Relaxed surfaces of Ag2CdSiSe4 (I-42m)

Miller indices refer to the conventional cell with roughly a = 6.0 Å, c = 12.0 Å. A slab's termination, or an adsorbate's site, needn't be the most stable one. Unless it was free, the lattice is the bulk crystal's, which may come from another functional.

A (001) slab (8 Ag, 4 Cd, 16 Se and 4 Si atoms), relaxed in r2SCAN+rVV10 with the first 10 atoms held:
32
Lattice="5.8015 0 0 0 5.8015 0 0 0 38.443" pbc="T T F"
Cd 0 0 16.216
Si 2.901 2.901 16.216
Se 4.187 1.615 17.604
Se 1.615 4.187 17.604
Ag 2.901 0 19.222
Ag 0 2.901 19.222
Se 1.286 1.286 20.839
Se 4.515 4.515 20.839
Si 0 0 22.227
Cd 2.901 2.901 22.227
Ag 0 2.901 8.478
Se 1.502 0.998 8.782
Se 4.299 4.804 8.782
Si 0 0 10.22
Cd 2.901 2.901 10.151
Se 4.6 1.381 11.606
Se 1.202 4.421 11.606
Ag 2.901 0 13.01
Ag 0 2.901 13.423
Se 1.686 1.545 14.828
Se 4.115 4.256 14.828
Se 4.587 1.355 23.615
Se 1.215 4.446 23.615
Ag 2.901 0 25.02
Ag 0 2.901 25.433
Se 1.699 1.52 26.837
Se 4.103 4.281 26.837
Si 2.901 2.901 28.223
Cd 0 0 28.292
Se 4.403 1.903 29.661
Se 1.398 3.898 29.661
Ag 2.901 0 29.965
